Relaxed structures: Pn-3m SiC2N4(111) on R-3c Al2O3(0001)

1 cell of SiC2N4(111) on 4 of Al2O3(0001), with [01-1] along [1-210]; the film is strained by +1.2% and +1.2% in the plane and −2.8% along its normal. The learned potential PET-MAD placed the film on the substrate, for up to three pairs of terminations. DFT then relaxed up to 6 Å on each side of the interface, with the rest of the substrate held and the rest of the film rigid, and the same atoms of each slab alone.

The strained slab of Pn-3m SiC2N4(111) alone (20 C, 40 N and 10 Si atoms), relaxed in r2SCAN+rVV10:
70
Lattice="9.4981 0 0 -4.7491 8.2256 0 0 0 28.8" pbc="T T F"
N 0.606 1.824 6.575
C 0.847 0.664 6.708
N 3.706 1.663 6.795
N 1.846 4.35 6.845
N -3.679 7.692 6.788
C 2.84 4.993 6.918
N 3.804 5.743 6.932
Si 5.364 6.157 7.06
C 4.59 1.011 7.235
N 6.491 5.012 7.238
N -0.806 4.046 7.253
C -1.877 4.547 7.258
Si 0.698 3.269 7.463
N 5.557 0.295 7.707
N 0.955 2.936 9.056
Si 5.649 0.249 9.366
N 2.203 7.487 9.916
N 5.896 1.81 10.055
N -0.555 7.85 10.054
C 0.914 2.972 10.262
C 5.662 2.972 10.271
C -1.473 7.099 10.252
C 3.289 7.099 10.265
N 5.391 4.103 10.602
N -2.31 6.288 10.575
N 4.403 6.76 10.594
Si 5.664 5.716 11.102
N 0.907 2.972 11.466
N 5.67 5.718 12.785
Si 0.914 2.976 13.149
N 2.175 1.931 13.651
N -0.624 2.416 13.658
N 1.195 4.587 13.66
C 3.289 1.615 13.99
C 8.025 1.615 13.977
C 0.913 5.713 13.997
C 5.663 5.714 13.988
N 7.188 0.805 14.3
N 4.403 1.277 14.32
N 0.641 6.845 14.328
Si 5.664 0.233 14.828
N 5.656 5.714 15.191
N 5.67 0.235 16.51
Si 5.663 5.718 16.875
N -2.574 4.673 17.376
N 4.125 5.157 17.383
N -3.554 7.329 17.386
C 0.913 0.23 17.722
C 5.663 0.23 17.713
C -1.46 4.357 17.716
C 3.276 4.357 17.702
N 2.391 3.585 17.945
N 0.677 1.383 17.976
N -0.361 3.962 17.988
Si 0.915 2.977 18.604
N 5.658 0.199 18.915
N 1 2.996 20.252
Si 5.591 0.505 20.53
N 5.34 2.154 20.853
C 5.216 3.328 20.88
N 4.999 4.536 20.936
Si 5.568 6.067 20.95
N -2.323 6.324 21.01
C -1.388 7.119 21.082
N 4.522 7.305 21.135
C 3.378 7.746 21.177
N -0.449 7.833 21.194
C 0.354 2.571 21.259
N 2.285 8.203 21.268
N -0.186 2.159 22.237
